Relaxed structures: amorphous SiO2/HfO2 with an oxide layer of 50% Pr and 50% Ta

Each slab has the added oxide between SiO2 below and HfO2 above. Learned potentials melted, quenched and relaxed it. DFT then relaxed only its middle, for up to 12 steps.

A slab (Hf24O112Pr4Si24Ta4), relaxed in r2SCAN:
168
Lattice="10.5 0 0 0 10.5 0 0 0 30" pbc="T T F"
O 0.204 5.249 5.396
O 2.096 7.242 5.529
O 9.776 2.42 5.651
O 7.37 8.236 5.734
O 7.091 1.838 5.797
O 10 7.893 5.752
O 4.869 7.239 5.865
O 8.949 10.359 5.86
Si 0.604 6.722 6.017
Si 10.411 3.842 6.233
Si 8.625 1.405 6.283
Si 8.78 8.806 6.333
O 4.255 3.054 6.401
Si 3.409 7.758 6.374
O 3.461 9.398 6.399
Si 6.324 7.329 6.587
Si 5.748 2.313 6.684
O 1.421 3.504 6.816
O 7.015 5.874 6.776
O 9.135 4.276 7.146
O 5.224 0.851 7.205
Si 2.862 2.906 7.323
Si 3.783 0.12 7.43
O 2.651 1.291 7.392
O 6.499 3.457 7.556
Si 7.624 4.631 7.6
O 0.657 6.54 7.634
O 8.755 1.414 7.926
O 3.221 7.095 7.852
O 8.639 8.682 7.982
O 6.136 8.044 8.051
Si 1.826 6.92 8.676
O 3.176 3.6 8.781
Si 7.291 8.768 8.941
O 3.758 9.966 8.891
O 7.843 4.937 9.164
O 7.026 10.352 9.189
Si 8.098 1.127 9.351
O 1.667 8.329 9.478
O 1.807 5.626 9.696
O 7.249 2.379 9.88
Si 2.576 9.603 9.957
Si 2.312 4.107 10.083
O 1.592 0.367 10.191
O 9.508 1.06 10.193
Si 7.343 3.944 10.349
O 1.119 2.942 10.385
O 7.474 8.083 10.405
Si 0.509 1.445 10.722
O 5.917 4.313 10.988
O 3.313 4.281 11.333
O 3.347 9.264 11.332
O 8.475 4.015 11.522
Si 7.393 8.715 11.909
O 6.043 9.613 12.048
O 8.718 9.637 12.14
O 0.213 1.088 12.336
O 8.047 1.651 12.57
Ta 4.789 4.024 12.566
Si 9.208 0.54 12.819
Si 8.083 3.245 12.896
Ta 4.375 9.177 12.92
O 4.298 2.383 13.043
O 7.202 7.55 13.055
O 1.453 3.633 13.227
O 3.653 7.517 13.41
O 6.682 3.822 13.483
O 3.477 10.358 13.909
O 9.222 3.492 14.024
O 4.115 5.106 14.017
Ta 0.423 4.636 14.342
O 9.258 0.323 14.41
Pr 2.409 1.826 14.418
O 9.571 5.987 14.531
Si 3.35 6.431 14.588
O 1.739 6.132 14.742
Si 6.915 7.813 14.671
O 5.758 9.004 14.719
O 8.246 8.567 15.254
O 6.466 6.498 15.506
O 6.521 1.385 15.594
Pr 7.848 4.64 15.734
Ta 7.844 0.035 15.751
O 0.57 3.749 15.941
O 3.972 7.088 15.947
O 1.958 9.147 16.002
O 3.98 1.461 16.143
Pr 10.44 7.446 16.164
O 1.011 1.153 16.32
O 5.563 3.796 16.289
Si 5.361 2.198 16.517
Pr 4.217 9.425 16.724
O 8.95 0.968 16.902
Si 1.222 10.181 16.988
O 3.215 4.917 17.074
Hf 5.018 5.76 17.23
O 8.828 6.219 17.287
Hf 10.367 2.497 17.434
O 10.341 9.445 17.419
O 7.286 9.705 17.368
O 8.546 3.274 17.536
O 5.689 1.839 18.091
O 2.236 10.403 18.243
O 6.17 7.408 18.275
O 6.609 4.853 18.397
O 0.987 7.019 18.429
O 0.773 3.914 18.637
Hf 8.785 10.196 18.642
Hf 2.288 5.445 18.678
O 3.869 6.712 18.913
O 10.456 1.126 19.044
Hf 7.834 6.472 18.977
O 4.655 9.494 19.016
Hf 7.186 3.002 19.072
O 7.535 0.915 19.547
O 8.946 8.343 19.497
O 3.644 4.266 19.653
Hf 5.558 0.47 20.017
Hf 1.674 0.612 20.028
Hf 5.229 7.72 20.074
O 3.617 1.254 20.182
O 9.381 5.882 20.203
Hf 0.191 7.512 20.203
O 8.692 3.208 20.298
Hf 10.353 4.125 20.43
O 5.86 2.531 20.731
O 6.526 6.304 20.705
O 1.337 5.807 20.797
O 1.198 9.301 20.759
O 1.519 2.563 20.894
O 6.321 9.323 20.881
Hf 3.833 3.094 21.008
O 5.146 0.633 22.475
O 10.398 0.635 22.474
O 5.146 4.134 22.477
O 10.397 4.133 22.472
O 5.147 7.633 22.473
O 10.396 7.639 22.473
O 2.426 0.638 22.669
O 7.676 0.631 22.674
O 2.425 4.137 22.67
O 7.673 4.13 22.67
O 2.424 7.639 22.666
O 7.674 7.635 22.672
Hf 1.311 2.387 22.957
Hf 6.56 2.381 22.96
Hf 1.311 5.888 22.954
Hf 6.561 5.882 22.959
Hf 1.308 9.388 22.955
Hf 6.56 9.383 22.96
Hf 3.894 0.635 24.06
Hf 9.148 0.632 24.062
Hf 3.897 4.135 24.062
Hf 9.148 4.132 24.057
Hf 3.894 7.636 24.057
Hf 9.147 7.635 24.06
O 5.191 2.383 24.434
O 10.442 2.386 24.43
O 5.193 5.887 24.433
O 10.443 5.887 24.427
O 5.185 9.383 24.427
O 10.438 9.388 24.429
O 2.749 2.387 24.486
O 8.001 2.384 24.487
O 2.751 5.888 24.481
O 8.003 5.882 24.482
O 2.744 9.387 24.485
O 7.996 9.384 24.493

A slab (Hf24O112Pr4Si24Ta4), relaxed in r2SCAN:
168
Lattice="10.5 0 0 0 10.5 0 0 0 30" pbc="T T F"
O 7.592 0.254 5.465
O 5.003 0.852 5.455
O 8.409 8.034 5.47
O 2.281 0.068 5.741
O 10.147 10.115 5.691
O 7.334 5.437 5.842
O 4.732 4.597 5.905
O 6.743 2.852 6.011
Si 8.635 9.6 5.992
Si 6.46 1.243 6.125
O 3.147 2.494 6.208
O 2.041 4.934 6.178
Si 3.574 0.929 6.253
O 9.927 5.965 6.275
Si 8.407 6.592 6.301
Si 6.264 4.363 6.46
Si 3.355 4.049 6.593
Si 0.918 10.482 6.639
Si 0.693 5.272 7.046
O 0.814 1.424 7.362
O 8.428 9.501 7.602
O 3.861 0.274 7.729
O 6.341 0.931 7.718
O 0.218 3.897 7.711
O 7.872 6.981 7.793
O 0.94 9.397 7.843
O 5.873 8.886 7.909
O 6.105 4.55 8.092
O 3.555 4.084 8.219
O 1.153 6.205 8.274
Si 7.405 8.448 8.297
Si 5.293 10.36 8.37
Si 0.314 2.493 8.452
O 9.287 2.164 8.845
Si 4.897 4.13 9.133
Si 0.78 9.316 9.46
O 1.35 2.423 9.661
Si 0.324 6.291 9.719
O 9.279 5.71 9.857
O 7.456 8.534 9.887
O 10.178 10.38 9.9
O 5.259 2.847 10.048
O 0.258 7.885 9.952
O 5.365 10.31 9.987
Si 9.215 1.123 10.121
O 4.639 5.422 10.153
O 7.73 0.566 10.384
O 2.107 9.685 10.364
Si 6.791 9.784 10.657
O 1.175 5.552 10.851
O 3.848 7.834 11.043
O 6.889 4.583 11.059
Si 8.323 5.444 11.171
Pr 2.731 1.978 11.364
O 9.726 1.825 11.513
Si 6.066 3.192 11.507
Si 4.324 6.331 11.476
Si 2.908 9.026 11.657
O 8.035 6.867 11.878
O 9.185 4.395 12.075
O 7.321 2.386 12.172
O 6.562 9.33 12.166
Si 1.68 5.065 12.326
O 3.257 5.496 12.322
O 3.595 10.331 12.34
Si 8.884 2.857 12.412
O 4.885 2.678 12.479
O 1.604 3.49 12.537
O 5.49 6.622 12.611
O 1.937 8.342 12.749
Ta 6.978 7.499 13.404
O 1.016 5.995 13.489
Pr 5.5 0.37 13.705
O 9.044 2.711 13.999
Si 1.684 7.375 14.045
O 8.32 6.51 14.345
O 6.871 9.032 14.524
O 3.094 7.035 14.816
O 0.764 8.122 15.114
O 6.84 1.39 15.347
O 4.143 4.188 15.325
O 6.115 6.766 15.388
Ta 8.104 2.627 15.612
O 4.656 10.088 15.835
O 7.341 4.287 15.924
O 2.627 1.711 15.991
Hf 4.339 6.118 15.963
Ta 8.082 6.123 16.196
O 9.781 1.997 16.34
O 1.6 4.42 16.547
O 8.55 7.963 16.635
Ta 3.158 3.402 16.665
O 9.723 5.428 16.762
Pr 6.362 8.804 16.869
Hf 3.536 0.393 17.152
Pr 0.244 8.262 17.206
O 4.357 7.481 17.507
O 4.4 2.153 17.799
O 4.056 4.944 17.81
Si 9.424 1.673 17.861
O 7.106 6.294 17.943
O 1.927 9.935 17.935
O 7.876 2.218 17.997
O 9.644 0.087 18.094
Hf 0.487 4.74 18.146
O 1.781 6.393 18.599
O 2.257 3.138 18.721
O 10.174 2.806 18.785
O 7.28 9.793 18.98
O 4.272 10.014 19.055
O 9.702 6.415 19.165
Hf 4.077 6.51 19.233
O 5.933 4.097 19.567
Hf 4.28 3.014 19.651
Hf 7.654 6.427 19.837
O 0.465 8.675 19.879
Hf 2.194 9.897 19.913
Hf 7.376 2.84 19.958
O 5.725 7.533 19.975
Hf 9.291 9.945 19.968
O 5.758 1.513 20.248
Hf 5.859 9.929 20.226
O 0.539 0.681 20.266
Hf 1.159 2.599 20.27
O 0.669 4.623 20.318
Hf 0.865 6.669 20.346
O 2.937 7.968 20.482
O 8.48 1.169 20.637
O 3.004 1.37 20.551
O 8.278 4.601 20.578
O 3.521 4.759 20.553
O 8.453 8.169 20.647
O 1.879 2.908 22.194
O 7.128 2.911 22.205
O 1.876 6.412 22.198
O 7.123 6.413 22.211
O 1.874 9.903 22.194
O 7.122 9.906 22.207
O 4.408 2.907 22.395
O 9.655 2.909 22.399
O 4.406 6.407 22.392
O 9.652 6.409 22.399
O 4.403 9.905 22.4
O 9.651 9.904 22.403
Hf 3.294 1.155 22.677
Hf 8.542 1.156 22.689
Hf 3.292 4.656 22.677
Hf 8.54 4.657 22.692
Hf 3.289 8.155 22.68
Hf 8.536 8.157 22.694
Hf 0.632 2.905 23.782
Hf 5.877 2.905 23.789
Hf 0.627 6.405 23.785
Hf 5.872 6.406 23.792
Hf 0.631 9.903 23.784
Hf 5.876 9.905 23.792
O 1.925 1.153 24.148
O 4.73 1.157 24.211
O 7.172 1.158 24.16
O 9.985 1.157 24.212
O 1.925 4.652 24.151
O 4.729 4.659 24.209
O 7.172 4.654 24.166
O 9.984 4.659 24.213
O 1.925 8.158 24.158
O 4.729 8.153 24.211
O 7.172 8.161 24.172
O 9.983 8.153 24.216

A slab (Hf24O112Pr4Si24Ta4), relaxed in r2SCAN:
168
Lattice="10.5 0 0 0 10.5 0 0 0 30" pbc="T T F"
O 1.678 7.81 5.343
O 2.26 10.498 5.576
O 1.025 2.388 5.786
O 1.518 5.007 5.841
O 9.948 6.637 5.808
O 4.038 8.484 5.995
O 7.526 5.428 6.114
Si 1.042 6.544 6.125
Si 2.509 8.99 6.101
O 3.497 2.172 6.441
Si 2.102 1.363 6.451
O 5.747 3.474 6.516
O 9.637 4.157 6.534
O 5.216 6.1 6.476
O 5.687 0.768 6.601
Si 0.705 3.779 6.561
Si 9.001 5.64 6.663
Si 6.244 4.941 6.962
Si 4.938 7.596 7.004
Si 4.978 2.168 7.056
O 6.199 8.6 7.276
O 1.365 6.654 7.724
O 2.074 9.091 7.654
Si 6.011 10.142 7.742
O 1.629 1.094 8
O 0.963 3.523 8.163
O 8.922 6.267 8.155
O 7.383 0.137 8.41
O 4.189 7.248 8.372
O 9.574 1.588 8.459
O 6.573 4.87 8.569
Si 1.471 7.997 8.649
O 4.911 2.234 8.699
Si 0.591 2.062 8.803
O 4.709 10.22 8.768
O 10.448 8.305 9.076
Si 8.236 1.189 9.278
Si 6.055 3.389 9.359
O 7.44 2.577 9.571
Si 9.373 7.089 9.554
Si 3.888 7.415 9.926
O 2.286 7.626 9.992
O 0.873 1.858 10.378
O 8.528 8.272 10.428
Si 4.447 10.206 10.398
O 4.577 6.114 10.498
O 9.618 5.915 10.633
O 2.933 0.219 10.743
O 8.591 0.499 10.668
O 4.521 8.626 10.731
O 5.565 3.79 10.848
Si 9.192 9.568 11.192
O 0.327 9.825 11.19
O 5.672 0.288 11.294
Si 1.431 0.583 11.275
Si 4.662 4.943 11.55
O 3.135 4.505 11.843
Pr 9.226 4.405 12.364
O 8.629 9.613 12.726
O 1.353 1.01 12.802
O 5.356 5.49 12.919
Hf 6.499 10.028 12.97
O 5.828 8.236 13.065
O 0.749 3.845 13.2
O 7.701 6.513 13.262
O 3.677 2.701 13.61
Ta 2.455 4.218 13.6
Si 6.096 6.76 13.63
O 8.817 2.289 13.662
O 10.304 6.836 13.806
O 4.968 0.334 13.974
O 2.368 6.118 14.063
Pr 10.445 0.253 14.271
O 6.229 2.558 14.303
Si 4.754 1.843 14.446
Si 8.824 6.54 14.462
Si 7.66 1.933 14.73
O 7.597 0.279 14.818
O 8.842 4.961 14.794
Si 1.109 6.832 14.837
O 5.702 6.753 15.195
O 1.297 8.385 15.316
O 2.141 0.188 15.516
O 2.476 3.824 15.601
O 8.485 7.599 15.59
O 0.5 2.015 15.903
O 4.203 1.858 15.991
O 0.795 5.841 16.088
O 7.981 2.315 16.286
Ta 2.33 1.937 16.446
Pr 9.702 3.86 16.636
O 4.334 9.211 16.582
Ta 2.539 9.199 16.737
O 2.982 7.199 16.84
Hf 5.056 7.183 17.006
Hf 2.483 5.235 17.182
Pr 7.503 0.281 17.476
O 4.403 5.23 17.573
Hf 8.209 7.302 17.565
O 6.664 6.021 17.812
O 2.429 0.568 17.88
O 6.446 8.592 17.915
O 9.193 9.015 17.895
O 2.045 3.276 18.009
O 9.511 5.864 17.953
O 2.091 8.805 18.686
O 5.818 3.213 18.93
O 9.136 3.556 18.949
O 2.125 5.676 19.15
O 5.733 0.418 19.16
O 9.108 0.578 19.182
Hf 5.636 5.217 19.371
O 4.741 7.162 19.469
O 8.195 7.305 19.685
Hf 2.252 0.316 19.86
Hf 9.264 5.537 19.889
Hf 5.702 8.911 19.9
Hf 9.323 9.019 19.92
Hf 2.211 3.605 20.047
O 0.969 1.887 20.13
Hf 2.077 7.446 20.115
Ta 5.646 1.993 20.247
O 0.172 7.219 20.212
O 3.596 1.865 20.276
Hf 9.384 2.175 20.255
O 7.368 4.936 20.541
O 4.014 4.521 20.58
O 3.859 9.62 20.57
O 7.463 9.566 20.62
O 0.63 9.781 20.616
O 0.411 4.445 20.655
O 7.418 1.878 20.784
O 2.205 3.18 22.205
O 5.707 3.18 22.206
O 9.208 3.182 22.208
O 2.207 8.431 22.194
O 5.704 8.433 22.195
O 9.207 8.436 22.192
O 2.206 0.457 22.389
O 5.706 0.457 22.392
O 9.206 0.461 22.39
O 2.207 5.704 22.4
O 5.708 5.705 22.398
O 9.207 5.707 22.388
Hf 0.456 4.59 22.689
Hf 3.957 4.59 22.69
Hf 7.457 4.59 22.69
Hf 0.456 9.842 22.676
Hf 3.955 9.841 22.674
Hf 7.456 9.844 22.675
Hf 2.206 1.923 23.784
Hf 5.706 1.923 23.786
Hf 9.207 1.923 23.788
Hf 2.207 7.179 23.781
Hf 5.708 7.179 23.781
Hf 9.207 7.178 23.775
O 0.455 8.469 24.147
O 3.954 8.47 24.148
O 7.453 8.469 24.144
O 0.456 0.773 24.207
O 3.955 0.774 24.205
O 7.456 0.774 24.209
O 0.458 3.216 24.161
O 3.955 3.216 24.159
O 7.455 3.216 24.163
O 0.452 6.029 24.21
O 3.957 6.029 24.213
O 7.46 6.03 24.21

A slab (Hf24O112Pr4Si24Ta4), relaxed in r2SCAN:
168
Lattice="10.5 0 0 0 10.5 0 0 0 30" pbc="T T F"
O 0.426 2.668 5.322
O 3.056 2.138 5.444
O 5.72 2.302 5.387
O 8.345 2.953 5.475
O 6.562 4.777 5.953
Si 6.883 3.196 6.082
Si 4.426 1.811 6.235
Si 9.728 3.36 6.183
Si 1.737 2.535 6.278
O 10.031 4.957 6.308
O 4.343 6.039 6.277
O 3.531 8.483 6.356
O 1.696 6.511 6.456
O 4.562 0.267 6.612
Si 3.181 6.99 6.857
O 1.871 3.975 7.047
Si 5.746 5.693 7.002
Si 0.891 5.282 7.148
O 1.403 1.349 7.354
O 6.633 6.939 7.49
Si 4.098 9.515 7.478
O 4.299 2.592 7.658
O 6.863 2.815 7.677
O 9.836 2.84 7.737
O 9.449 0.381 8.212
Si 0.095 1.511 8.31
O 5.412 4.876 8.363
O 5.341 8.984 8.367
Si 5.512 3.273 8.477
O 3.284 7.019 8.492
O 7.892 8.933 8.539
O 2.936 9.624 8.63
O 0.522 5.616 8.686
Si 6.588 8.017 8.694
Si 8.505 10.191 9.298
Si 2.609 8.233 9.401
O 1.012 8.008 9.514
O 0.553 1.35 9.91
Si 0.304 6.609 9.913
O 7.29 0.541 10.002
O 5.67 3.033 10.082
O 9.231 6.871 10.121
O 6.603 7.396 10.167
O 7.437 4.986 10.445
O 9.462 9.898 10.56
Si 7.818 6.503 10.771
O 3.152 8.281 10.905
O 5.085 10.02 10.927
Si 10.444 0.51 11.232
Si 6.261 4.127 11.16
O 0.979 5.944 11.211
Si 6.523 0.08 11.354
O 5.021 5.061 11.688
Si 4.041 9.216 11.871
O 7.375 9.437 12.144
O 0.732 9.915 12.219
O 9.902 1.591 12.268
O 7.902 6.847 12.361
O 6.307 1.172 12.498
O 6.974 3.599 12.495
O 4.91 8.127 12.721
Si 1.284 5.937 12.806
O 3.315 10.192 12.887
O 2.811 5.436 13.066
Si 7.865 8.282 13.096
Si 4.357 5.023 13.174
O 1.161 7.492 13.305
Si 0.434 8.916 13.442
O 0.281 4.953 13.56
O 4.621 3.55 13.82
O 9.314 8.622 13.762
Ta 6.206 2.411 13.892
Pr 10.162 2.895 14.07
O 5.099 6.04 14.234
Si 5.223 7.641 14.196
O 6.849 8.056 14.415
O 7.817 2.641 14.947
O 0.96 9.601 14.853
Pr 3.242 0.408 14.968
O 5.318 1.26 15.012
O 4.228 8.347 15.279
O 1.649 2.123 15.452
Pr 8.221 7.391 16.44
O 9.971 3.383 16.524
O 7.604 5.191 16.544
O 0.13 7.438 16.522
Ta 0.694 9.114 16.744
Hf 7.97 3.285 16.908
O 5.448 10.024 17.038
O 9.578 9.983 17.013
O 5.971 7.398 17.136
O 2.61 9.615 17.055
Hf 1.256 3.031 17.167
Ta 4.455 8.45 17.263
O 2.32 4.701 17.356
O 6.087 2.784 17.456
Hf 6.11 0.958 18.297
O 8.158 1.604 18.304
Pr 5.974 5.383 18.425
O 3.745 6.817 18.392
O 1.056 1.483 18.574
O 8.239 6.907 18.738
O 4.1 1.422 18.786
O 0.766 9.342 18.866
O 8.061 4.151 18.95
O 0.774 6.545 19.043
O 7.62 9.673 19.022
Hf 9.393 0.092 19.066
O 0.656 4.061 19.061
O 4.171 9.264 19.072
O 4.088 4.242 19.198
Ta 2.455 5.365 19.171
Hf 2.587 0.14 19.286
Hf 9.564 5.521 19.512
O 6.008 6.859 20.248
O 6.157 1.598 20.252
Hf 7.663 8.158 20.433
O 9.537 1.595 20.494
Hf 4.36 2.739 20.473
Hf 7.788 2.833 20.498
Hf 0.784 7.991 20.53
Hf 0.787 2.689 20.554
Hf 4.364 7.937 20.569
O 2.52 1.591 20.746
O 2.6 6.819 20.669
O 9.536 9.391 20.823
O 2.351 4.185 20.911
O 9.516 6.88 20.933
O 2.41 9.402 20.943
O 6.071 3.996 20.963
O 9.518 4.112 21.038
O 5.982 9.228 21.07
O 0.753 2.953 22.626
O 4.255 2.953 22.623
O 7.763 2.95 22.626
O 0.753 8.204 22.615
O 4.254 8.205 22.616
O 7.758 8.2 22.618
O 0.753 0.231 22.81
O 4.257 0.231 22.812
O 7.756 0.228 22.807
O 0.751 5.478 22.818
O 4.253 5.477 22.819
O 7.755 5.477 22.818
Hf 2.501 4.363 23.108
Hf 6.003 4.365 23.11
Hf 9.503 4.36 23.113
Hf 2.503 9.617 23.096
Hf 6.005 9.614 23.099
Hf 9.504 9.61 23.096
Hf 0.753 1.696 24.205
Hf 4.256 1.699 24.205
Hf 7.756 1.693 24.205
Hf 7.754 6.95 24.204
Hf 0.752 6.952 24.202
Hf 4.251 6.953 24.202
O 2.504 0.549 24.624
O 6.008 0.549 24.628
O 9.502 0.544 24.626
O 2.505 2.99 24.58
O 6.003 2.991 24.579
O 9.504 2.987 24.588
O 2.501 5.803 24.632
O 6.003 5.805 24.632
O 9.501 5.801 24.635
O 2.5 8.244 24.568
O 6 8.245 24.574
O 9.504 8.242 24.574

A slab (Hf24O112Pr4Si24Ta4), relaxed in r2SCAN:
168
Lattice="10.5 0 0 0 10.5 0 0 0 30" pbc="T T F"
O 8.34 2.939 5.331
O 9.342 5.638 5.57
O 2.795 9.296 5.761
O 4.373 0.968 5.919
O 0.444 3.66 5.929
O 0.24 7.899 5.894
Si 9.357 4.074 6.017
O 2.63 5.498 6.035
O 7.881 7.636 6.291
O 5.598 9.187 6.341
Si 9.432 7.019 6.438
O 2.979 3.093 6.536
O 5.832 3.13 6.459
Si 4.148 9.952 6.466
O 5.072 6.774 6.629
Si 1.552 8.604 6.634
Si 7.42 2.819 6.739
Si 1.805 4.212 6.661
Si 4.413 2.364 6.767
Si 6.339 7.835 6.905
Si 3.541 6.37 7.084
O 8.438 3.956 7.415
O 2.469 7.542 7.498
O 0.802 9.751 7.497
O 7.462 1.465 7.672
O 9.897 6.681 7.978
O 1.189 4.68 8.118
O 3.784 10.035 8.059
O 4.423 2.023 8.356
O 3.766 5.393 8.358
O 6.7 7.83 8.483
Si 0.62 0.262 8.737
O 9.77 1.144 8.723
O 1.883 1.278 8.737
Si 3.447 0.871 8.92
Si 0.252 5.694 8.979
Si 8.202 1.289 9.127
O 7.604 10.439 9.804
O 9.771 4.831 9.878
Si 4.187 5.349 9.909
Si 6.424 7.2 9.924
O 1.063 6.749 9.956
O 0.361 9.639 9.981
O 7.304 5.861 10.053
O 4.901 6.794 10.102
O 8.034 2.431 10.32
O 3.645 0.657 10.492
O 4.902 4.139 10.656
O 2.827 5.407 10.798
Si 8.719 5.666 10.782
O 9.286 7.193 10.955
O 6.787 8.278 11.052
Si 10.186 8.592 11.077
Si 7.518 9.69 11.241
Si 1.879 6.668 11.413
O 9.039 9.524 11.822
Si 3.067 1.176 11.897
Si 8.248 2.988 11.873
O 8.497 4.617 11.989
O 3.174 7.525 12.03
O 0.883 8.085 12.064
O 2.215 2.513 12.172
O 6.592 10.444 12.312
O 2.104 0.071 12.553
O 9.398 2.181 12.64
Pr 3.729 4.187 12.639
O 1.428 5.641 12.676
O 4.423 1.412 12.778
O 6.878 2.854 12.789
Si 5.405 0.224 13.351
Hf 2.583 8.771 13.393
O 4.441 9.525 13.798
Pr 0.582 1.442 13.858
Si 6.415 2.67 14.319
Si 1.361 5.878 14.302
O 0.663 9.594 14.417
O 6.195 1.022 14.565
O 5.072 3.518 14.565
O 10.32 6.319 14.678
O 2.065 7.322 14.698
O 2.176 4.606 14.862
Ta 10.272 8.163 15.264
O 7.56 2.987 15.453
O 8.489 8.659 15.633
O 1.61 1.769 16.04
O 7.408 6.057 16.118
Pr 3.561 3.257 16.415
Pr 7.214 0.417 16.848
Ta 7.825 4.372 16.779
O 9.516 1.187 16.907
O 9.645 4.732 16.908
O 5.107 1.609 17.027
O 0.321 8.199 16.959
Hf 7.585 7.667 17.28
O 6.022 8.823 17.324
O 5.862 4.389 17.497
Ta 0.693 1.414 17.682
O 8.53 9.3 18.424
O 2.549 1.486 18.615
O 0.563 3.069 18.616
O 8.22 3.71 18.588
O 3.612 3.672 18.689
O 8.893 6.704 18.707
O 0.701 10.237 18.704
O 0.935 6.526 18.84
O 3.86 6.501 18.838
O 6.351 6.627 18.751
Hf 4.666 1.377 18.943
Hf 10.201 4.901 18.967
Hf 10.428 8.318 19.001
O 3.882 9.932 18.999
O 6.494 0.438 19.14
Ta 5.116 4.887 19.222
Hf 4.954 8.265 19.172
O 5.786 2.938 19.755
Hf 2.231 2.997 20.321
Hf 7.865 10.044 20.28
Hf 2.233 10.36 20.306
Hf 7.621 3.193 20.419
Hf 2.404 6.538 20.356
Hf 7.671 6.69 20.398
O 1.38 8.445 20.41
O 1.221 4.749 20.466
O 6.539 8.467 20.463
O 6.472 5.05 20.644
O 8.603 1.409 20.718
O 9.017 4.903 20.733
O 1.134 1.424 20.818
O 3.758 1.422 20.849
O 3.803 4.907 20.84
O 9.135 8.359 20.775
O 3.858 8.117 20.86
O 2.607 3.128 22.475
O 7.859 3.127 22.466
O 2.608 6.627 22.477
O 7.859 6.627 22.465
O 2.607 10.129 22.476
O 7.858 10.129 22.466
O 5.133 3.123 22.671
O 10.386 3.125 22.666
O 5.133 6.622 22.669
O 10.386 6.625 22.664
O 5.133 10.123 22.671
O 10.385 10.123 22.667
Hf 4.02 1.374 22.963
Hf 9.272 1.374 22.951
Hf 4.02 4.873 22.962
Hf 9.272 4.874 22.95
Hf 4.021 8.373 22.961
Hf 9.273 8.373 22.95
Hf 1.355 3.123 24.058
Hf 6.609 3.122 24.053
Hf 1.355 6.623 24.058
Hf 6.609 6.622 24.052
Hf 1.355 10.122 24.059
Hf 6.609 10.122 24.053
O 2.649 1.377 24.435
O 7.902 1.376 24.423
O 2.649 4.873 24.434
O 7.902 4.875 24.421
O 2.65 8.376 24.432
O 7.901 8.375 24.42
O 0.208 1.373 24.479
O 5.462 1.372 24.484
O 0.208 4.875 24.48
O 5.462 4.873 24.483
O 0.208 8.372 24.48
O 5.462 8.372 24.484
